Relaxed point defects in B7N7C2 (Cm)

Each is one defect in a periodic cell, named by the atoms that it adds and removes. Nearby atoms may have rearranged, and its site needn't be the most stable one. Unless it was free, the lattice is the bulk crystal's, which may come from another functional.

One C vacancy (B70C19N70, charge +1, atomic moments summing to 0.7 μB), loosely relaxed in r2SCAN+rVV10:
159
Lattice="5.7629 0 6.5202 2.8814 12.4766 3.2601 -11.5445 0 6.5357" pbc="T T T"
C -1.392 0 3.221
C 0.032 0.004 3.219
B -3.632 1.227 3.243
C -2.114 1.23 3.228
C 0.71 1.252 3.227
N 2.113 1.262 3.239
C -1.416 2.443 3.23
C 0.001 2.461 3.226
N -2.113 3.676 3.24
B 0.752 3.775 3.244
N 2.186 3.776 3.245
B -1.406 4.962 3.247
N 0.029 5.011 3.243
B 2.84 0.007 3.261
B 2.866 2.519 3.266
B 0.744 6.266 3.255
N 2.189 6.273 3.255
N 0.02 7.507 3.254
B 0.738 8.761 3.268
N 2.185 8.766 3.27
B 2.9 10.017 3.288
N 2.21 11.279 3.277
B 1.425 0.01 6.55
N 2.878 0.017 6.534
C -5.126 1.217 6.525
N -3.735 1.242 6.539
B 3.6 1.261 6.549
N 5.059 1.27 6.541
C -5.949 2.4 6.547
B -2.957 2.506 6.547
B 1.41 2.501 6.54
N 2.862 2.501 6.53
B -5.125 3.73 6.545
N -3.675 3.739 6.538
B -0.767 3.74 6.537
B 3.582 3.746 6.531
N 0.681 3.75 6.531
N 5.034 3.752 6.536
B -7.215 4.992 6.542
N -5.795 4.995 6.537
B -2.922 4.991 6.529
N -1.478 4.995 6.523
B 1.413 5.001 6.52
N 2.86 4.993 6.516
B 5.747 4.998 6.535
B -5.064 6.249 6.53
N -3.626 6.244 6.523
B -0.742 6.25 6.514
B 3.587 6.234 6.517
N 5.032 6.24 6.521
N 0.701 6.264 6.508
N -5.794 7.488 6.526
B -2.894 7.496 6.517
N -1.446 7.506 6.509
B 1.439 7.517 6.503
N 2.875 7.482 6.504
B 5.76 7.481 6.525
B -5.071 8.737 6.522
N -3.63 8.733 6.516
B 3.609 8.715 6.506
N 5.043 8.725 6.513
B -0.723 8.768 6.503
N 0.741 8.8 6.494
B -2.914 9.982 6.513
N -1.471 9.988 6.506
C 1.448 10.034 6.486
C 2.867 10.027 6.487
B 5.735 9.978 6.525
N -3.641 11.224 6.502
B -0.759 11.24 6.499
C 0.76 11.248 6.484
C 3.585 11.232 6.489
N 4.988 11.232 6.504
N -1.488 12.472 6.513
N -1.507 0 6.553
B -11.48 0.058 6.57
N -9.981 0.086 6.571
B -0.768 1.247 6.551
N 0.682 1.252 6.552
B -9.275 1.372 6.576
C -7.393 2.455 6.563
N -1.513 2.488 6.555
B 5.762 2.512 6.554
N -7.944 3.712 6.553
C -4.972 11.17 9.749
C -4.214 12.283 9.717
C -2.845 12.411 9.74
N -7.264 0.009 9.819
B -4.361 0 9.812
N -5.082 1.248 9.82
B -2.189 1.239 9.785
N -0.752 1.24 9.768
B -6.526 1.254 9.826
N -7.239 2.505 9.825
B -4.351 2.492 9.814
N -2.908 2.485 9.798
B -0.015 2.478 9.78
N 1.428 2.479 9.775
N -5.062 3.747 9.816
B -2.168 3.722 9.793
N -0.725 3.725 9.783
B 2.187 3.697 9.77
B -6.503 3.754 9.819
B -8.637 5.026 9.798
N -7.2 5.017 9.799
B -4.325 4.988 9.805
N -2.883 4.969 9.799
B 0.025 4.956 9.78
N 1.473 4.955 9.773
B -2.137 6.197 9.789
N -0.694 6.203 9.781
B 2.191 6.207 9.775
N 3.629 6.211 9.77
B -6.473 6.264 9.802
N -5.032 6.251 9.798
N -2.852 7.444 9.784
B 0.041 7.442 9.78
B -8.63 7.523 9.803
N -7.177 7.527 9.8
B -4.284 7.479 9.791
N 1.474 7.46 9.777
B 4.34 7.479 9.78
B -2.107 8.663 9.776
N -0.681 8.686 9.776
B 2.178 8.723 9.79
N 3.619 8.733 9.788
B -6.456 8.777 9.801
N -4.986 8.76 9.787
C -4.262 9.95 9.766
B 0.006 9.94 9.785
N -7.197 10.017 9.812
C -2.859 9.965 9.759
N 1.437 9.971 9.803
B 4.33 9.996 9.796
N 5.782 10.008 9.787
C -2.148 11.176 9.758
N -0.762 11.193 9.778
B 2.136 11.232 9.806
N 3.583 11.238 9.808
B -6.479 11.255 9.799
B 6.51 11.262 9.806
B -0.067 12.463 9.792
N -0.038 9.979 13.045
B 0.685 11.225 13.041
N -0.038 12.473 13.039
B 2.841 12.469 13.03
N -4.318 2.535 13.088
B -3.641 3.785 13.083
N -4.348 5.012 13.071
N -2.185 6.229 13.056
B -3.623 6.254 13.066
N -4.346 7.491 13.061
B -1.47 7.488 13.058
B -3.638 8.746 13.072
N -2.197 8.735 13.066
N -4.37 9.993 13.076
B -1.48 9.985 13.066
B -3.65 11.238 13.082
N -2.207 11.233 13.081

One C vacancy (B70C19N70, charge -1, atomic moments summing to 0.5 μB), loosely relaxed in r2SCAN+rVV10:
159
Lattice="5.7629 0 6.5202 2.8814 12.4766 3.2601 -11.5445 0 6.5357" pbc="T T T"
C 0.038 0.003 3.227
B 2.856 -0.001 3.235
C 0.72 1.247 3.214
N 2.13 1.256 3.215
C 0 2.45 3.204
B 0.743 3.766 3.225
N 2.182 3.769 3.225
N 0.008 5.002 3.249
N 2.171 6.262 3.247
C -1.391 0.007 3.296
C -1.423 2.433 3.274
N -2.134 3.679 3.313
B -1.436 4.955 3.279
B 0.72 6.253 3.261
N -0.017 7.49 3.279
B 0.702 8.737 3.296
N 2.148 8.74 3.272
B 2.855 9.991 3.283
N 2.115 11.221 3.293
C -2.115 1.231 3.365
N -4.354 2.501 3.486
B -3.62 1.235 3.907
N -3.374 1.257 5.554
B -2.799 2.438 6.13
B -2.837 0.083 6.165
N -3.574 3.646 6.341
B -5.003 3.488 6.445
C -7.223 0.043 6.507
N -1.44 0.019 6.55
C -5.834 0.317 6.497
B -9.494 1.227 6.531
C -8.007 1.218 6.511
C -5.842 2.079 6.493
C -7.234 2.367 6.5
N -1.409 2.494 6.517
N -7.906 3.626 6.503
N 5.023 3.743 6.55
N -5.743 4.808 6.502
B -7.18 4.875 6.51
B -2.886 4.926 6.463
N -1.441 4.98 6.511
B -5.045 6.113 6.501
N -3.605 6.177 6.502
B -0.727 6.239 6.528
B 3.612 6.229 6.536
N 5.059 6.219 6.515
N 0.719 6.267 6.546
N -5.769 7.391 6.505
B -2.89 7.451 6.515
N -1.438 7.489 6.513
B 1.454 7.517 6.534
N 2.895 7.479 6.521
B -5.064 8.671 6.513
N -3.624 8.692 6.517
B 3.629 8.712 6.507
N 5.067 8.707 6.498
B -0.721 8.761 6.526
N 0.749 8.794 6.529
B -2.914 9.962 6.542
N -1.47 9.977 6.538
C 1.453 10.037 6.533
C 2.878 10.024 6.499
N -3.637 11.207 6.533
C 3.596 11.23 6.49
N 5.005 11.22 6.488
B 3.567 1.249 6.63
N 4.996 1.249 6.562
B -0.702 1.252 6.574
N 2.867 2.504 6.628
B 5.716 2.491 6.556
B -0.712 3.74 6.576
B 3.585 3.746 6.588
N 0.725 3.761 6.633
B 1.438 5.01 6.588
N 2.878 4.998 6.566
C 0.761 11.246 6.589
B -0.774 11.252 6.636
B 1.424 0.001 6.681
N 0.725 1.254 6.676
B 1.434 2.505 6.661
B -2.911 12.467 6.652
N -1.498 12.46 6.773
N -2.875 7.57 9.747
B -2.153 8.843 9.748
C -2.892 10.208 9.736
N -0.776 11.367 9.678
C -2.189 11.515 9.715
B -6.511 1.247 9.792
N -5.069 1.249 9.799
B -2.183 1.247 9.808
B -8.668 2.512 9.768
N -7.227 2.504 9.791
B -4.343 2.507 9.778
N -2.906 2.509 9.778
B -6.498 3.761 9.78
N -5.057 3.772 9.775
B -2.179 3.764 9.769
N -0.741 3.759 9.789
B -8.643 5.02 9.777
N -7.203 5.024 9.775
B -4.333 5.034 9.762
N -2.894 5.034 9.753
B -0.008 5.001 9.781
N 1.44 4.983 9.78
B 2.147 6.233 9.785
N 3.593 6.215 9.795
B -6.479 6.282 9.773
N -5.039 6.306 9.762
B -2.169 6.292 9.755
N -0.729 6.272 9.763
B -8.649 7.513 9.791
N -7.194 7.533 9.777
B -0.012 7.526 9.774
N 1.426 7.498 9.781
B 4.298 7.478 9.812
B -4.308 7.572 9.756
N 3.571 8.733 9.835
B -6.474 8.799 9.776
N -0.724 8.798 9.768
B 2.124 8.759 9.817
N -5.007 8.85 9.763
N -7.244 10.005 9.788
N 1.4 10.02 9.827
N 5.735 9.974 9.849
C -4.299 10.102 9.755
B -0.05 10.071 9.77
B -6.553 11.262 9.781
C -5.031 11.286 9.76
N -7.314 12.471 9.798
B 8.572 12.471 9.815
N -0.754 1.248 9.87
B -0.013 2.497 9.895
B 2.149 3.7 9.87
B 4.295 9.981 9.878
N 3.583 11.23 9.931
B 6.446 11.224 9.869
B 2.143 11.251 9.88
N 5.739 12.474 9.896
B -3.608 3.679 13.039
N -4.317 4.944 13.04
N -2.147 6.149 13.033
B -3.591 6.184 13.036
N -4.314 7.444 13.036
B -1.445 7.416 13.034
B -5.754 7.456 13.042
B -3.612 8.705 13.047
N -2.171 8.683 13.044
B -1.462 9.947 13.045
N -0.022 9.934 13.032
B -5.787 9.962 13.039
B 0.692 11.204 13.045
B -1.465 12.467 13.049
N -0.029 12.464 13.042
N -4.395 2.484 13.055
B -5.769 4.965 13.06
N -4.346 9.964 13.056
B -3.628 11.217 13.056
N -2.187 11.207 13.061
N -4.364 12.471 13.061

One N vacancy (B70C20N69, charge +1), loosely relaxed in r2SCAN+rVV10:
159
Lattice="5.7629 0 6.5202 2.8814 12.4766 3.2601 -11.5445 0 6.5357" pbc="T T T"
C -2.112 1.225 3.237
C 0.717 1.242 3.237
C -1.416 2.436 3.239
C 0.002 2.45 3.236
N -2.122 3.671 3.249
B 0.748 3.765 3.246
N 2.182 3.765 3.245
N 0.017 5 3.247
N 2.176 6.259 3.244
B -3.631 1.226 3.254
N 2.119 1.251 3.252
B 2.869 2.507 3.262
B -1.418 4.956 3.251
B 0.729 6.254 3.253
N -0.005 7.491 3.257
B 0.707 8.745 3.266
N 2.153 8.746 3.26
B 2.863 9.998 3.272
N 2.132 11.236 3.264
N -10.143 0.007 6.541
C -7.161 0.006 6.504
C -5.739 0.026 6.501
B -2.931 0.012 6.531
N 2.848 0.008 6.535
B 5.726 0.006 6.535
B -9.413 1.234 6.531
C -7.891 1.237 6.511
C -5.06 1.283 6.514
N -3.673 1.276 6.527
B 3.574 1.253 6.543
N 5.017 1.254 6.524
C -7.2 2.433 6.517
C -5.792 2.505 6.518
B -2.935 2.529 6.54
B 1.411 2.503 6.543
N 2.853 2.5 6.529
B 5.749 2.491 6.533
N -7.868 3.679 6.53
B 3.588 3.737 6.526
N 5.036 3.738 6.522
B -5.072 3.834 6.541
N -3.649 3.804 6.541
B -0.741 3.752 6.542
N 0.696 3.76 6.537
B -7.164 4.929 6.547
B -2.865 5.016 6.543
N -1.445 5.013 6.535
B 1.432 5.006 6.525
N 2.875 4.989 6.516
N -3.618 6.235 6.542
B 3.612 6.223 6.514
N 5.061 6.214 6.511
B -0.714 6.266 6.526
N 0.722 6.27 6.517
N -5.776 7.433 6.547
B -2.881 7.509 6.537
N -1.435 7.509 6.525
B 1.462 7.518 6.51
N 2.898 7.473 6.506
B -5.053 8.718 6.547
N -3.62 8.73 6.539
B 3.636 8.702 6.506
N 5.073 8.699 6.51
B -0.708 8.773 6.517
N 0.757 8.797 6.505
B -2.901 9.988 6.538
N -1.46 9.99 6.523
C 1.467 10.029 6.496
C 2.887 10.016 6.494
B 5.755 9.957 6.525
N -3.635 11.22 6.529
B -0.747 11.243 6.515
C 0.773 11.241 6.495
C 3.601 11.224 6.497
N 5.004 11.214 6.513
N -1.485 12.471 6.528
C 1.496 12.472 6.492
C 2.92 12.471 6.49
B 5.73 12.47 6.527
N -1.496 0.01 6.558
B 1.406 0.01 6.555
B -0.768 1.26 6.554
N 0.675 1.26 6.558
N -1.496 2.517 6.555
B -5.032 6.232 6.55
B -6.521 1.24 9.825
N -5.077 1.241 9.823
B -2.192 1.239 9.804
N -0.753 1.242 9.788
N -7.235 2.494 9.815
B -4.354 2.492 9.806
N -2.912 2.492 9.79
B -0.021 2.482 9.795
N 1.423 2.48 9.784
B -6.506 3.746 9.801
B -2.179 3.733 9.788
N -0.735 3.735 9.791
B 2.178 3.698 9.776
N -5.063 3.755 9.791
B -8.645 5.015 9.785
N -7.205 5.012 9.772
B -4.337 5.007 9.786
N -2.894 4.989 9.776
B 0.008 4.969 9.778
N 1.457 4.96 9.784
B -2.16 6.228 9.776
N -0.716 6.222 9.781
B 2.17 6.215 9.779
N 3.608 6.206 9.779
B -6.487 6.268 9.78
N -5.045 6.275 9.764
B -8.65 7.513 9.79
N -7.196 7.522 9.775
B -4.308 7.526 9.771
N -2.873 7.483 9.768
B 0.011 7.468 9.779
N 1.445 7.468 9.784
B 4.315 7.475 9.785
B -2.143 8.721 9.77
N -0.713 8.718 9.777
B 2.145 8.733 9.797
N 3.584 8.725 9.797
B -6.482 8.785 9.783
N -5.013 8.809 9.768
N -7.233 10.004 9.791
C -4.308 10.042 9.763
C -2.892 10.04 9.759
B -0.025 9.975 9.787
N 1.41 9.987 9.81
B 4.296 9.983 9.803
N 5.738 9.986 9.79
N -0.778 11.237 9.778
B 2.128 11.237 9.813
N 3.568 11.235 9.818
B 6.453 11.237 9.804
B -6.526 11.254 9.788
C -5.002 11.258 9.765
C -2.175 11.251 9.764
N -4.343 2.49 13.055
B -3.595 3.707 13.055
B -5.767 4.966 13.056
N -4.305 4.957 13.052
B -3.585 6.191 13.06
N -2.109 6.169 13.065
N -4.303 7.445 13.056
B -5.751 7.45 13.054
B -1.454 7.462 13.075
B -3.62 8.714 13.077
N -2.174 8.701 13.08
N -4.348 9.964 13.083
B -1.466 9.965 13.084
N -0.026 9.954 13.067
B -3.637 11.219 13.09
N -2.193 11.212 13.093
B 0.691 11.215 13.071
N -4.373 12.468 13.089
B -1.474 12.465 13.086
N -0.033 12.465 13.061
B 2.844 12.471 13.054

One N vacancy (B70C20N69, charge -1), loosely relaxed in r2SCAN+rVV10:
159
Lattice="5.7629 0 6.5202 2.8814 12.4766 3.2601 -11.5445 0 6.5357" pbc="T T T"
C -2.118 1.221 3.242
C 0.714 1.239 3.235
N 2.117 1.248 3.248
C -1.421 2.434 3.243
C -0.001 2.448 3.235
B 0.747 3.763 3.248
N 0.013 4.998 3.25
B -3.64 1.222 3.269
B 2.871 2.506 3.259
N -2.125 3.669 3.254
N 2.18 3.763 3.255
B -1.424 4.955 3.26
B 0.728 6.252 3.257
N 2.172 6.258 3.26
N -0.009 7.491 3.259
B 0.704 8.745 3.266
N 2.149 8.745 3.261
B 2.863 9.996 3.264
N 2.131 11.238 3.26
N -10.142 0.006 6.527
C -7.171 0.022 6.481
B -2.944 0.044 6.533
N 2.851 0.015 6.537
B 5.733 0.008 6.526
C -5.746 0.062 6.487
B -9.399 1.236 6.51
C -7.891 1.237 6.482
C -5.078 1.334 6.496
N -3.674 1.301 6.517
B 3.586 1.259 6.546
N 5.028 1.26 6.525
C -7.201 2.454 6.484
N -1.503 2.533 6.545
B 1.417 2.51 6.549
N 2.864 2.505 6.537
C -5.798 2.564 6.489
B -2.966 2.574 6.523
N -7.829 3.689 6.494
B 3.606 3.741 6.537
N 5.054 3.74 6.533
N -3.668 3.832 6.502
B -0.742 3.761 6.536
N 0.706 3.763 6.538
B -5.179 4.009 6.502
B -6.945 4.928 6.5
B -2.878 5.011 6.509
N -1.435 5.014 6.51
B 1.441 5.007 6.534
N 2.888 4.99 6.529
B -5.127 6.056 6.517
N -3.646 6.205 6.509
B 3.629 6.221 6.524
N 5.078 6.211 6.519
B -0.718 6.257 6.52
N 0.728 6.268 6.519
N -5.781 7.388 6.514
B -2.919 7.462 6.523
N -1.45 7.494 6.516
B 1.465 7.511 6.517
N 2.905 7.47 6.515
B -5.07 8.658 6.529
N -3.629 8.708 6.529
B 3.646 8.696 6.507
N 5.083 8.693 6.506
B -0.723 8.753 6.52
N 0.753 8.789 6.508
B -2.916 9.962 6.542
N -1.466 9.977 6.525
C 1.465 10.021 6.499
C 2.888 10.009 6.495
N -3.64 11.205 6.531
B -0.755 11.231 6.522
C 0.768 11.233 6.499
C 3.599 11.219 6.494
N 5.003 11.21 6.505
B -2.929 12.46 6.544
N -1.491 12.462 6.535
C 1.491 12.467 6.494
C 2.917 12.467 6.489
B 5.731 12.468 6.513
N -1.499 0.024 6.559
B 1.404 0.02 6.559
B -0.779 1.28 6.556
N 0.675 1.27 6.56
C -5.007 11.258 9.748
B -6.519 1.239 9.819
N -5.078 1.236 9.831
B -2.198 1.231 9.811
N -0.758 1.233 9.789
N -7.237 2.492 9.821
B -4.355 2.493 9.828
N -2.915 2.486 9.803
B -0.031 2.481 9.809
N 1.418 2.475 9.799
B -6.502 3.749 9.825
B -2.183 3.733 9.807
N -0.742 3.73 9.789
B 2.168 3.699 9.801
B -8.641 5.013 9.804
N -7.208 5.01 9.835
B -4.339 5.007 9.822
N -2.898 4.99 9.812
N 1.455 4.96 9.802
B -2.165 6.233 9.811
N -0.722 6.229 9.81
B 2.16 6.214 9.806
N 3.605 6.208 9.783
B -6.486 6.263 9.806
N -5.047 6.278 9.823
B -8.649 7.51 9.794
N -7.2 7.519 9.791
B -4.311 7.527 9.794
N -2.876 7.493 9.791
B 0 7.473 9.811
N 1.441 7.474 9.806
B 4.309 7.475 9.791
B -2.153 8.738 9.784
N -0.718 8.73 9.789
B 2.135 8.738 9.812
N 3.579 8.729 9.801
B -6.482 8.782 9.779
N -5.019 8.809 9.773
N -7.238 10.001 9.781
B -0.036 9.99 9.798
N 1.406 9.998 9.817
B 4.291 9.988 9.806
N 5.736 9.989 9.79
C -4.316 10.05 9.757
C -2.895 10.06 9.76
N 3.568 11.243 9.82
B 6.454 11.241 9.802
B -6.523 11.253 9.771
C -2.186 11.28 9.761
N -0.781 11.257 9.781
B 2.121 11.25 9.819
N -5.064 3.752 9.858
B -0.001 4.97 9.851
N -4.319 2.499 13.046
B -3.539 3.718 13.035
N -4.28 4.956 13.045
B -3.521 6.178 13.036
N -2.066 6.157 13.023
B -5.724 7.443 13.047
N -4.28 7.435 13.04
B -1.443 7.443 13.033
B -3.606 8.707 13.049
N -2.174 8.7 13.044
B -5.783 9.953 13.047
B -5.768 2.498 13.067
B -5.733 4.966 13.057
N -0.027 9.927 13.05
N -4.347 9.962 13.065
B -1.466 9.951 13.058
B -3.634 11.214 13.07
N -2.194 11.207 13.077
B 0.683 11.19 13.069
N -0.035 12.45 13.058
N -4.374 12.465 13.079
B -1.475 12.459 13.079

One interstitial B atom (B71C20N70, charge +1), loosely relaxed in r2SCAN+rVV10:
161
Lattice="5.7629 0 6.5202 2.8814 12.4766 3.2601 -11.5445 0 6.5357" pbc="T T T"
N -4.394 -0.001 2.973
C 0.075 0.001 3.132
B -3.673 1.222 3.146
C -1.348 0.002 3.155
C 0.733 1.244 3.191
N 2.115 1.258 3.204
N 2.133 11.229 3.222
C -2.143 1.21 3.336
C -1.408 2.46 3.338
C -0.009 2.455 3.269
B 2.871 2.521 3.25
N -2.122 3.661 3.35
B 0.746 3.775 3.293
N 2.173 3.768 3.276
B -1.42 4.961 3.346
N 0.01 5 3.331
B 2.897 5.019 3.299
B 0.728 6.256 3.327
N 2.169 6.259 3.316
N -0.01 7.489 3.324
B 2.895 7.508 3.3
B 0.711 8.736 3.293
N 2.151 8.741 3.286
B 2.867 9.989 3.253
B -2.124 0.002 4.614
B -3.02 0.001 6.051
N -1.44 0.001 6.057
C -5.746 0.002 6.442
B 1.42 0.001 6.443
B -0.724 1.282 6.356
N 0.7 1.256 6.439
B -0.79 11.254 6.41
N -10.147 0.001 6.482
C -7.167 0 6.456
N 2.855 0.001 6.452
B -9.408 1.231 6.485
C -7.893 1.23 6.474
B 3.58 1.249 6.486
N 5.015 1.249 6.483
C -5.068 1.256 6.476
N -3.678 1.274 6.458
C -7.201 2.443 6.513
C -5.786 2.461 6.525
B -2.929 2.507 6.524
N -1.472 2.493 6.479
B 1.423 2.511 6.52
N 2.861 2.498 6.527
B 5.749 2.489 6.514
N -7.904 3.677 6.544
N 5.033 3.737 6.55
N -3.626 8.744 6.545
N 5.055 8.711 6.54
B -2.923 9.993 6.484
N -1.47 10.002 6.496
C 2.872 10.024 6.533
B 5.754 9.958 6.513
C 3.614 11.234 6.453
N 4.997 11.22 6.466
B 3.593 3.741 6.557
B -5.036 3.77 6.58
N -3.599 3.771 6.594
B -0.741 3.753 6.564
N 0.701 3.758 6.56
B -7.199 4.959 6.575
N -5.764 5.005 6.593
B -2.881 5.019 6.618
N -1.44 5.014 6.611
B 1.432 5.01 6.594
N 2.873 4.989 6.591
B 5.777 4.97 6.562
B 3.61 6.223 6.593
N 5.05 6.219 6.579
B -5.051 6.256 6.604
N -3.603 6.263 6.615
B -0.72 6.267 6.623
N 0.722 6.276 6.613
N -5.785 7.491 6.582
B -2.885 7.514 6.6
N -1.427 7.526 6.616
B 1.462 7.516 6.612
N 2.892 7.479 6.598
B 5.777 7.459 6.562
B -5.074 8.742 6.552
B 3.628 8.704 6.558
B -0.72 8.784 6.59
N 0.761 8.816 6.617
C 1.473 10.019 6.603
C 0.741 11.269 6.595
B -0.062 0.001 9.596
B 2.157 11.197 9.616
B -8.691 0.001 9.736
N -2.927 0.001 9.719
B -2.208 1.247 9.728
N -0.768 1.249 9.65
B -0.041 2.485 9.742
N 1.41 9.985 9.74
B -6.527 11.247 9.745
C -5.012 11.246 9.734
C -2.186 11.224 9.736
N -0.796 11.205 9.72
N 3.581 11.222 9.698
B 6.461 11.229 9.745
N -7.262 0.001 9.773
B -4.366 0.001 9.764
B -6.525 1.25 9.785
N -5.088 1.251 9.789
N -7.244 2.501 9.809
B -4.361 2.5 9.799
N -2.921 2.496 9.774
N 1.412 2.475 9.751
B -2.192 3.736 9.813
N -0.745 3.734 9.805
B 2.16 3.694 9.845
B -6.51 3.755 9.825
N -5.074 3.756 9.827
N -7.215 5.014 9.834
B -4.345 5.006 9.841
N -2.902 4.988 9.845
B -6.49 6.265 9.836
N -5.052 6.271 9.84
N -7.204 7.517 9.829
B -4.317 7.519 9.836
B 4.312 7.468 9.848
B -2.153 8.707 9.843
B 2.14 8.725 9.822
N 3.582 8.721 9.815
B -6.484 8.775 9.803
N -5.022 8.802 9.804
N -7.237 9.995 9.781
C -4.317 10.034 9.773
C -2.902 10.017 9.786
B -0.047 9.973 9.786
B 4.305 9.968 9.777
N 5.743 9.979 9.783
B -0.003 4.964 9.86
N 1.455 4.952 9.873
B -2.168 6.223 9.866
N -0.72 6.215 9.877
B 2.162 6.211 9.88
N 3.604 6.201 9.868
N -2.882 7.473 9.855
B 0 7.46 9.879
N 1.441 7.464 9.868
N -0.717 8.709 9.857
N 2.114 11.229 12.912
B -5.814 0.001 13.008
N -4.356 2.483 13.042
N -0.039 9.982 13.034
B -3.643 11.228 13.045
N -2.207 11.228 13.048
B 0.673 11.231 12.988
B -3.602 3.702 13.064
N -4.322 4.961 13.09
B -3.609 6.214 13.097
N -2.172 6.207 13.1
N -4.335 7.465 13.095
B -1.465 7.472 13.1
B -3.629 8.723 13.085
N -2.192 8.723 13.085
N -4.362 9.976 13.069
B -1.48 9.979 13.058

One interstitial B atom (B71C20N70, charge +3), loosely relaxed in r2SCAN+rVV10:
161
Lattice="5.7629 0 6.5202 2.8814 12.4766 3.2601 -11.5445 0 6.5357" pbc="T T T"
C -1.328 0 3.05
C 0.07 0.001 3.042
C 0.74 1.262 3.139
N -4.38 0.001 3.187
N 2.107 1.263 3.168
C -0.001 2.463 3.245
N 2.122 11.23 3.202
B -3.673 1.227 3.281
B 0.755 3.788 3.283
N 2.176 3.772 3.263
N 0.014 5.004 3.341
B 2.902 5.026 3.288
B 0.733 6.261 3.329
N 2.169 6.261 3.31
N -0.012 7.491 3.33
B 2.894 7.51 3.286
B 0.707 8.737 3.286
N 2.145 8.742 3.275
C -1.398 2.473 3.382
N -2.11 3.656 3.403
B -1.41 4.969 3.368
C -2.101 1.191 3.452
B -1.921 0.002 4.598
N -1.518 0.001 6.051
B 1.41 0.001 6.427
N 2.839 0.001 6.447
B -0.736 1.308 6.377
N 0.677 1.252 6.425
C 3.622 11.215 6.398
N 4.989 11.216 6.426
N -10.157 0.001 6.462
C -7.185 0 6.455
C -5.763 0.001 6.473
B -3.02 0.001 6.46
B -9.422 1.232 6.462
C -7.902 1.233 6.459
N 5.003 1.249 6.468
C -5.093 1.251 6.498
N -3.677 1.26 6.491
B 3.57 1.251 6.474
C -7.21 2.447 6.494
C -5.789 2.457 6.509
B -2.924 2.53 6.533
N -1.479 2.501 6.509
B 1.416 2.514 6.52
N 2.85 2.496 6.527
B 5.74 2.49 6.497
N -7.907 3.674 6.518
N 5.027 3.735 6.547
B -7.203 4.959 6.549
B 5.784 7.452 6.548
B -5.071 8.739 6.532
N -3.619 8.747 6.539
B 3.637 8.69 6.543
N 5.058 8.706 6.519
B -2.919 9.992 6.512
C 2.88 10.016 6.505
B -0.791 11.252 6.538
B 3.589 3.741 6.558
B -5.042 3.775 6.556
N -3.603 3.771 6.565
B -0.739 3.77 6.585
N 0.697 3.758 6.576
N -5.765 5.003 6.563
B -2.881 5.025 6.605
N -1.441 5.021 6.616
B 1.434 5.011 6.607
N 2.87 4.988 6.6
B 5.774 4.968 6.554
B 3.615 6.217 6.595
N 5.051 6.217 6.574
B -5.051 6.257 6.579
N -3.602 6.264 6.597
B -0.714 6.271 6.636
N 0.726 6.278 6.63
N -5.782 7.491 6.554
B -2.883 7.513 6.598
N -1.423 7.529 6.63
B 1.472 7.509 6.63
N 2.897 7.475 6.603
B -0.716 8.777 6.634
N -1.455 10.005 6.566
C 1.483 10.004 6.641
N 0.77 8.821 6.664
C 0.781 11.286 6.711
B 2.145 11.17 9.636
B -8.69 0.001 9.699
B -4.37 0.001 9.746
N -2.924 0.001 9.679
B -0.07 0.001 9.683
N -0.762 1.249 9.679
B -2.21 1.252 9.72
N -2.919 2.499 9.75
C -4.329 10.031 9.746
B -6.541 11.245 9.717
C -5.021 11.245 9.714
N -0.796 11.22 9.747
N 3.558 11.227 9.681
B 6.451 11.227 9.728
N -7.27 0.001 9.752
B -6.526 1.253 9.771
N -5.089 1.251 9.772
B -8.667 2.532 9.768
N -7.244 2.502 9.796
B -4.363 2.503 9.781
B -0.037 2.486 9.781
N 1.426 2.474 9.833
B -2.189 3.739 9.799
N -0.737 3.731 9.809
B -6.508 3.759 9.81
N -5.072 3.758 9.806
N -7.213 5.015 9.82
B -4.345 5.01 9.817
N -2.901 4.987 9.818
B -2.17 6.221 9.839
B -6.491 6.268 9.816
N -5.053 6.274 9.812
N -7.205 7.52 9.807
B -4.32 7.519 9.804
N -2.882 7.476 9.818
B -2.16 8.704 9.809
N -0.72 8.708 9.819
B 2.143 8.707 9.84
N 3.578 8.72 9.827
B -6.49 8.776 9.774
N -5.025 8.803 9.771
B -0.043 9.95 9.79
B -8.687 9.987 9.763
N -7.245 9.996 9.752
C -2.908 10.021 9.762
N 1.402 9.976 9.766
B 4.297 9.965 9.772
N 5.731 9.982 9.777
C -2.212 11.227 9.754
B 2.166 3.701 9.898
N 1.459 4.949 9.894
B -0.001 4.966 9.863
N -0.72 6.215 9.857
B 2.167 6.207 9.894
N 3.607 6.2 9.886
B 0.001 7.453 9.862
N 1.441 7.457 9.87
B 4.314 7.467 9.859
N 2.119 11.23 12.933
B -5.826 0.001 12.979
N -4.363 2.482 13.022
B -3.609 3.703 13.042
B -5.787 9.946 13.026
B -1.483 9.975 13.036
N -0.038 9.979 13.003
B -3.645 11.225 13.028
N -2.208 11.228 13.028
B 0.671 11.226 12.976
N -4.325 4.957 13.074
B -3.61 6.209 13.078
N -2.172 6.204 13.074
N -4.331 7.462 13.077
B -1.464 7.469 13.075
B -3.628 8.719 13.067
N -2.191 8.72 13.06
N -4.363 9.976 13.051
